Relaxed surfaces of MgMo2O4 (Fd-3m)

Miller indices refer to the conventional cell with roughly a = 9.0 Å. A slab's termination, or an adsorbate's site, needn't be the most stable one. Unless it was free, the lattice is the bulk crystal's, which may come from another functional.

A (110) slab (8 Mg, 16 Mo and 32 O atoms), relaxed in r2SCAN+U:
56
Lattice="6.1805 0 0 0 8.8684 0 0 0 27.0529" pbc="T T F"
O 0.13 6.553 6.084
O 6.137 2.469 6.313
Mo 6.159 4.736 6.261
Mo 1.465 2.092 7.606
O 4.618 4.322 7.619
Mg 0.091 7.815 7.574
O 1.659 0.128 7.709
Mo 4.673 2.08 7.694
O 1.432 4.287 7.673
O 4.698 0.075 7.752
Mg 3.019 5.288 8.002
O 3.052 2.125 9.139
O 6.177 2.345 9.147
Mo 6.109 4.458 9.195
O 0.039 6.589 9.241
Mo 3.155 8.864 9.151
O 3.054 6.718 9.254
Mg 6.171 1.085 10.735
Mg 3.081 3.286 10.748
O 1.497 4.51 10.653
O 4.655 4.517 10.743
Mo 4.638 6.672 10.697
O 1.599 8.794 10.726
Mo 1.538 6.667 10.773
O 4.57 8.794 10.813
O 6.144 6.572 12.211
O 3.119 6.728 12.231
O 3.113 2.138 12.343
O 6.137 2.294 12.323
Mo 0.032 4.432 12.258
Mo 3.044 8.866 12.296
O 4.687 4.36 13.741
O 4.601 0.083 13.812
Mo 1.538 2.232 13.78
O 1.477 4.359 13.829
Mg 3.086 5.519 13.819
Mg 6.176 7.72 13.806
O 1.579 0.075 13.902
Mo 4.619 2.238 13.857
O 3.035 2.154 15.313
O 0.023 2.283 15.3
Mo 3.148 0.023 15.36
Mo 6.1 4.429 15.403
O 0.023 6.558 15.415
O 3.083 6.778 15.407
Mg 0.058 0.853 16.551
O 4.556 4.51 16.799
O 1.414 4.561 16.848
Mo 1.611 6.523 16.946
Mo 4.585 6.516 16.864
O 1.645 8.719 16.881
O 4.639 8.758 16.937
Mg 2.984 3.38 16.979
O 3.12 6.904 18.24
Mo 3.097 0.303 18.293
O 2.945 2.119 18.471

A (110) slab with CO added as an adsorbate (1 C, 8 Mg, 16 Mo and 33 O atoms), relaxed in r2SCAN+U with the first 17 atoms held:
58
Lattice="6.1805 0 0 0 8.8684 0 0 0 27.0529" pbc="T T F"
O 0.13 6.553 6.084
O 6.137 2.469 6.313
Mo 6.159 4.736 6.261
Mo 1.465 2.092 7.606
O 4.618 4.322 7.619
Mg 0.091 7.815 7.574
O 1.659 0.128 7.709
Mo 4.673 2.08 7.694
O 1.432 4.287 7.673
O 4.698 0.075 7.752
Mg 3.019 5.288 8.002
O 3.052 2.125 9.139
O 6.177 2.345 9.147
Mo 6.109 4.458 9.195
O 0.039 6.589 9.241
Mo 3.155 8.864 9.151
O 3.054 6.718 9.254
Mg 6.172 1.091 10.725
O 1.486 4.512 10.667
O 4.645 4.523 10.73
Mo 4.639 6.678 10.699
O 1.588 8.794 10.708
Mg 3.072 3.29 10.752
Mo 1.531 6.67 10.78
O 4.582 8.797 10.8
O 6.141 6.591 12.236
O 3.114 6.728 12.231
O 3.091 2.136 12.344
O 6.128 2.303 12.31
Mo 0.004 4.444 12.252
Mo 3.044 8.867 12.267
O 4.62 4.364 13.705
O 4.568 0.095 13.802
Mo 1.515 2.226 13.781
Mo 4.614 2.242 13.846
O 1.423 4.368 13.844
Mg 6.16 7.789 13.828
O 1.616 0.066 13.874
Mg 3.036 5.552 13.859
O 3.043 2.145 15.277
O 0.005 2.338 15.307
Mo 6.039 4.453 15.345
Mo 3.142 8.857 15.361
O 6.01 6.634 15.46
O 2.971 6.743 15.478
O 1.339 4.648 16.738
O 1.509 8.705 16.708
O 4.438 4.616 16.791
Mg 0.233 1.281 16.929
Mg 2.783 3.403 16.859
Mo 4.573 6.55 16.932
O 4.69 0.08 16.994
Mo 1.331 6.636 16.999
Mo 2.934 0.342 18.035
O 1.92 2.002 18.016
O 3.149 7.053 18.126
C 0.192 6.697 18.68
O 5.95 6.801 19.762

A (110) slab with CO added as an adsorbate (1 C, 8 Mg, 16 Mo and 33 O atoms), relaxed in r2SCAN+U with the first 17 atoms held:
58
Lattice="6.1805 0 0 0 8.8684 0 0 0 27.0529" pbc="T T F"
O 0.13 6.553 6.084
O 6.137 2.469 6.313
Mo 6.159 4.736 6.261
Mo 1.465 2.092 7.606
O 4.618 4.322 7.619
Mg 0.091 7.815 7.574
O 1.659 0.128 7.709
Mo 4.673 2.08 7.694
O 1.432 4.287 7.673
O 4.698 0.075 7.752
Mg 3.019 5.288 8.002
O 3.052 2.125 9.139
O 6.177 2.345 9.147
Mo 6.109 4.458 9.195
O 0.039 6.589 9.241
Mo 3.155 8.864 9.151
O 3.054 6.718 9.254
Mg 6.174 1.092 10.727
O 1.493 4.512 10.659
O 4.653 4.517 10.741
Mo 4.642 6.672 10.698
O 1.59 8.794 10.709
Mg 3.076 3.287 10.753
Mo 1.534 6.669 10.779
O 4.586 8.793 10.795
O 6.143 6.593 12.231
O 3.118 6.724 12.23
O 3.081 2.135 12.348
O 6.125 2.307 12.31
Mo 0.025 4.447 12.259
Mo 3.047 8.866 12.263
O 4.658 4.362 13.726
O 4.57 0.093 13.811
Mo 1.501 2.242 13.788
Mo 4.608 2.237 13.845
Mg 6.171 7.795 13.812
O 1.62 0.076 13.86
O 1.434 4.379 13.861
Mg 3.063 5.541 13.853
O 3.031 2.131 15.271
O 6.159 2.349 15.312
Mo 6.002 4.477 15.39
O 6.164 6.63 15.43
Mo 3.13 8.85 15.354
O 3.096 6.733 15.466
O 1.442 8.625 16.657
O 1.365 4.62 16.819
O 4.43 4.554 16.767
Mg 0.19 1.245 16.901
Mg 2.831 3.364 16.866
Mo 1.432 6.523 16.916
O 4.643 0.05 17.03
Mo 4.674 6.607 16.962
Mo 2.844 0.301 18.013
O 1.86 1.969 17.984
O 2.904 7.019 18.111
C 5.817 6.594 18.657
O 0.015 6.665 19.755

A (110) slab with CO added as an adsorbate (1 C, 8 Mg, 16 Mo and 33 O atoms), relaxed in r2SCAN+U with the first 17 atoms held:
58
Lattice="6.1805 0 0 0 8.8684 0 0 0 27.0529" pbc="T T F"
O 0.13 6.553 6.084
O 6.137 2.469 6.313
Mo 6.159 4.736 6.261
Mo 1.465 2.092 7.606
O 4.618 4.322 7.619
Mg 0.091 7.815 7.574
O 1.659 0.128 7.709
Mo 4.673 2.08 7.694
O 1.432 4.287 7.673
O 4.698 0.075 7.752
Mg 3.019 5.288 8.002
O 3.052 2.125 9.139
O 6.177 2.345 9.147
Mo 6.109 4.458 9.195
O 0.039 6.589 9.241
Mo 3.155 8.864 9.151
O 3.054 6.718 9.254
Mg 6.173 1.09 10.729
O 1.49 4.512 10.664
O 4.657 4.514 10.746
Mo 4.645 6.671 10.698
O 1.591 8.794 10.71
Mg 3.075 3.286 10.753
Mo 1.528 6.67 10.777
O 4.586 8.791 10.792
O 6.142 6.589 12.238
O 3.115 6.728 12.215
Mo 3.049 0.003 12.263
O 6.111 2.307 12.312
Mo 0.022 4.445 12.269
O 3.072 2.144 12.357
O 4.66 4.363 13.737
O 1.612 0.083 13.849
O 4.591 0.106 13.79
Mo 1.483 2.249 13.793
Mg 3.064 5.534 13.819
Mg 6.17 7.772 13.837
Mo 4.602 2.241 13.853
O 1.417 4.388 13.894
Mo 3.148 0.007 15.329
O 3.007 2.153 15.282
O 6.15 2.338 15.326
Mo 5.983 4.472 15.428
O 3.212 6.779 15.351
O 6.155 6.61 15.471
O 1.519 8.626 16.655
O 4.388 4.547 16.815
Mg 0.178 1.173 16.871
Mg 2.778 3.371 16.872
O 1.317 4.65 16.875
Mo 4.543 6.597 16.896
O 4.605 0.044 17
Mo 1.422 6.566 16.997
O 1.812 1.938 17.986
Mo 2.876 0.341 18.143
O 2.943 7.068 18.199
C 4.04 0.794 19.86
O 4.679 0.988 20.781

A (110) slab with CO added as an adsorbate (1 C, 8 Mg, 16 Mo and 33 O atoms), relaxed in r2SCAN+U with the first 17 atoms held:
58
Lattice="6.1805 0 0 0 8.8684 0 0 0 27.0529" pbc="T T F"
O 0.13 6.553 6.084
O 6.137 2.469 6.313
Mo 6.159 4.736 6.261
Mo 1.465 2.092 7.606
O 4.618 4.322 7.619
Mg 0.091 7.815 7.574
O 1.659 0.128 7.709
Mo 4.673 2.08 7.694
O 1.432 4.287 7.673
O 4.698 0.075 7.752
Mg 3.019 5.288 8.002
O 3.052 2.125 9.139
O 6.177 2.345 9.147
Mo 6.109 4.458 9.195
O 0.039 6.589 9.241
Mo 3.155 8.864 9.151
O 3.054 6.718 9.254
Mg 6.171 1.086 10.722
O 1.49 4.509 10.664
O 4.652 4.511 10.739
Mo 4.641 6.665 10.699
O 1.589 8.791 10.706
Mg 3.073 3.283 10.755
Mo 1.534 6.666 10.779
O 4.584 8.786 10.798
O 6.143 6.579 12.231
O 3.117 6.713 12.232
O 3.075 2.125 12.347
O 6.12 2.294 12.309
Mo 0.018 4.433 12.26
Mo 3.042 8.855 12.263
O 4.648 4.348 13.724
O 4.563 0.078 13.814
Mo 1.496 2.223 13.788
Mo 4.605 2.223 13.844
Mg 6.163 7.777 13.816
O 1.613 0.056 13.859
O 1.427 4.36 13.864
Mg 3.054 5.525 13.853
O 3.027 2.109 15.269
O 6.153 2.327 15.313
Mo 5.993 4.455 15.389
O 6.154 6.607 15.431
Mo 3.121 8.829 15.355
O 3.087 6.713 15.467
O 1.432 8.601 16.655
O 4.42 4.526 16.764
O 1.354 4.596 16.819
Mg 0.179 1.218 16.9
Mg 2.821 3.339 16.863
Mo 1.423 6.499 16.919
O 4.633 0.021 17.034
Mo 4.663 6.581 16.961
Mo 2.833 0.274 18.016
O 1.847 1.942 17.981
O 2.896 6.989 18.114
C 5.8 6.508 18.663
O 6.173 6.512 19.764

A (110) slab (8 Mg, 16 Mo and 32 O atoms), relaxed in r2SCAN+U with the first 17 atoms held:
56
Lattice="6.1805 0 0 0 8.8684 0 0 0 27.0529" pbc="T T F"
O 0.13 6.553 6.084
O 6.137 2.469 6.313
Mo 6.159 4.736 6.261
Mo 1.465 2.092 7.606
O 4.618 4.322 7.619
Mg 0.091 7.815 7.574
O 1.659 0.128 7.709
Mo 4.673 2.08 7.694
O 1.432 4.287 7.673
O 4.698 0.075 7.752
Mg 3.019 5.288 8.002
O 3.052 2.125 9.139
O 6.177 2.345 9.147
Mo 6.109 4.458 9.195
O 0.039 6.589 9.241
Mo 3.155 8.864 9.151
O 3.054 6.718 9.254
Mg 6.172 1.087 10.726
O 1.49 4.51 10.666
O 4.655 4.512 10.743
Mo 4.645 6.668 10.698
O 1.591 8.793 10.709
Mg 3.074 3.282 10.755
Mo 1.529 6.669 10.777
O 4.584 8.789 10.797
O 6.143 6.581 12.238
O 3.115 6.719 12.216
O 6.113 2.297 12.312
Mo 0.019 4.436 12.265
Mo 3.045 8.86 12.266
O 3.071 2.132 12.355
O 4.651 4.35 13.724
O 4.577 0.091 13.811
Mo 1.486 2.225 13.794
Mg 3.057 5.518 13.814
Mg 6.163 7.76 13.843
O 1.617 0.056 13.864
Mo 4.603 2.229 13.851
O 1.417 4.365 13.888
O 3.012 2.127 15.275
O 6.149 2.317 15.324
Mo 3.139 8.849 15.348
Mo 5.972 4.448 15.413
O 3.211 6.757 15.358
O 6.15 6.586 15.463
O 1.453 8.595 16.654
O 4.372 4.519 16.793
Mg 0.171 1.195 16.9
Mg 2.763 3.348 16.861
O 1.288 4.606 16.877
Mo 4.547 6.564 16.899
Mo 1.403 6.516 16.993
O 4.634 0.033 17.056
Mo 2.835 0.288 18.024
O 1.824 1.938 17.993
O 2.932 6.996 18.18

A (110) slab with H2O added as an adsorbate (2 H, 8 Mg, 16 Mo and 33 O atoms), relaxed in r2SCAN+U with the first 17 atoms held:
59
Lattice="6.1805 0 0 0 8.8684 0 0 0 27.0529" pbc="T T F"
O 0.13 6.553 6.084
O 6.137 2.469 6.313
Mo 6.159 4.736 6.261
Mo 1.465 2.092 7.606
O 4.618 4.322 7.619
Mg 0.091 7.815 7.574
O 1.659 0.128 7.709
Mo 4.673 2.08 7.694
O 1.432 4.287 7.673
O 4.698 0.075 7.752
Mg 3.019 5.288 8.002
O 3.052 2.125 9.139
O 6.177 2.345 9.147
Mo 6.109 4.458 9.195
O 0.039 6.589 9.241
Mo 3.155 8.864 9.151
O 3.054 6.718 9.254
Mg 6.168 1.084 10.729
Mg 3.079 3.287 10.746
O 1.493 4.511 10.659
O 4.659 4.514 10.749
Mo 4.643 6.67 10.7
O 1.591 8.793 10.711
Mo 1.533 6.668 10.776
O 4.574 8.789 10.807
O 6.144 6.574 12.228
O 3.119 6.723 12.227
O 3.107 2.133 12.332
O 6.13 2.29 12.32
Mo 0.032 4.431 12.266
Mo 3.036 8.863 12.279
O 4.563 0.072 13.814
Mo 1.53 2.219 13.771
O 1.483 4.351 13.837
O 4.692 4.358 13.757
Mg 3.083 5.517 13.807
Mg 6.163 7.738 13.835
O 1.579 0.068 13.877
Mo 4.611 2.226 13.851
O 3.026 2.152 15.313
O 0.019 2.27 15.271
Mo 3.112 0.023 15.363
Mo 6.113 4.416 15.401
O 0.011 6.543 15.432
O 3.024 6.768 15.416
Mg 0.012 1.042 16.773
O 4.58 4.545 16.812
Mo 4.56 6.551 16.848
Mg 3.028 3.391 16.947
O 1.394 4.527 16.929
O 1.591 8.75 16.902
O 4.616 8.763 16.921
Mo 1.586 6.543 16.963
H 0.211 3.211 18.11
Mo 3.091 0.313 18.249
O 3.093 6.941 18.249
O 6.048 2.321 18.316
O 3.393 2.162 18.436
H 5.065 2.424 18.495

A (110) slab with H2O added as an adsorbate (2 H, 8 Mg, 16 Mo and 33 O atoms), relaxed in r2SCAN+U with the first 17 atoms held:
59
Lattice="6.1805 0 0 0 8.8684 0 0 0 27.0529" pbc="T T F"
O 0.13 6.553 6.084
O 6.137 2.469 6.313
Mo 6.159 4.736 6.261
Mo 1.465 2.092 7.606
O 4.618 4.322 7.619
Mg 0.091 7.815 7.574
O 1.659 0.128 7.709
Mo 4.673 2.08 7.694
O 1.432 4.287 7.673
O 4.698 0.075 7.752
Mg 3.019 5.288 8.002
O 3.052 2.125 9.139
O 6.177 2.345 9.147
Mo 6.109 4.458 9.195
O 0.039 6.589 9.241
Mo 3.155 8.864 9.151
O 3.054 6.718 9.254
Mg 6.169 1.084 10.726
O 1.487 4.509 10.672
O 4.657 4.511 10.743
Mo 4.644 6.668 10.7
O 1.588 8.792 10.707
Mg 3.073 3.283 10.756
Mo 1.531 6.669 10.778
O 4.58 8.787 10.796
O 6.144 6.579 12.233
O 3.115 6.717 12.223
O 6.111 2.298 12.31
Mo 0.014 4.437 12.267
Mo 3.042 8.857 12.266
O 3.068 2.129 12.352
O 4.621 4.358 13.707
O 4.584 0.08 13.793
Mo 1.482 2.219 13.791
Mo 4.6 2.223 13.842
Mg 3.025 5.538 13.837
O 1.614 0.056 13.867
O 1.408 4.358 13.902
Mg 6.169 7.744 13.854
O 3.018 2.13 15.269
O 6.143 2.307 15.314
Mo 3.15 8.859 15.341
Mo 5.918 4.437 15.375
O 6.083 6.539 15.435
O 2.991 6.748 15.42
O 1.506 8.703 16.683
O 4.343 4.53 16.752
Mg 0.174 1.227 16.915
Mg 2.806 3.319 16.863
Mo 4.519 6.636 16.934
Mo 1.455 6.655 16.939
O 4.655 0.075 17.044
O 1.21 4.516 16.994
H 0.746 4.322 17.821
O 1.782 2.006 18.039
Mo 2.877 0.358 18.064
O 3.011 7.148 18.283
O 6.083 6.506 18.378
H 6.049 7.05 19.166

A (110) slab (8 Mg, 16 Mo and 32 O atoms), relaxed in r2SCAN+U with the first 17 atoms held:
56
Lattice="6.1805 0 0 0 8.8684 0 0 0 27.0529" pbc="T T F"
O 0.13 6.553 6.084
O 6.137 2.469 6.313
Mo 6.159 4.736 6.261
Mo 1.465 2.092 7.606
O 4.618 4.322 7.619
Mg 0.091 7.815 7.574
O 1.659 0.128 7.709
Mo 4.673 2.08 7.694
O 1.432 4.287 7.673
O 4.698 0.075 7.752
Mg 3.019 5.288 8.002
O 3.052 2.125 9.139
O 6.177 2.345 9.147
Mo 6.109 4.458 9.195
O 0.039 6.589 9.241
Mo 3.155 8.864 9.151
O 3.054 6.718 9.254
Mg 6.172 1.087 10.729
O 1.487 4.509 10.671
O 4.652 4.512 10.739
Mo 4.643 6.668 10.697
O 1.592 8.794 10.712
Mg 3.072 3.281 10.757
Mo 1.531 6.669 10.776
O 4.584 8.789 10.795
O 6.144 6.578 12.228
O 3.115 6.719 12.222
O 6.114 2.292 12.32
Mo 0.01 4.432 12.266
Mo 3.05 8.862 12.268
O 3.077 2.133 12.36
O 4.627 4.346 13.711
O 4.59 0.084 13.8
Mo 1.489 2.216 13.799
Mg 3.035 5.507 13.802
Mg 6.174 7.75 13.84
O 1.629 0.054 13.875
Mo 4.606 2.225 13.86
O 1.405 4.352 13.89
O 3.016 2.141 15.291
O 6.159 2.272 15.331
Mo 3.161 0.017 15.352
Mo 5.949 4.401 15.411
O 6.1 6.519 15.4
O 3.066 6.769 15.385
O 1.519 8.623 16.677
O 4.339 4.525 16.775
Mg 0.206 1.182 16.926
Mg 2.734 3.341 16.909
O 1.228 4.586 16.885
Mo 1.504 6.507 16.868
Mo 4.518 6.569 16.87
O 4.666 0.027 17.05
O 1.838 1.922 18.045
Mo 2.88 0.272 18.064
O 3.032 6.998 18.215
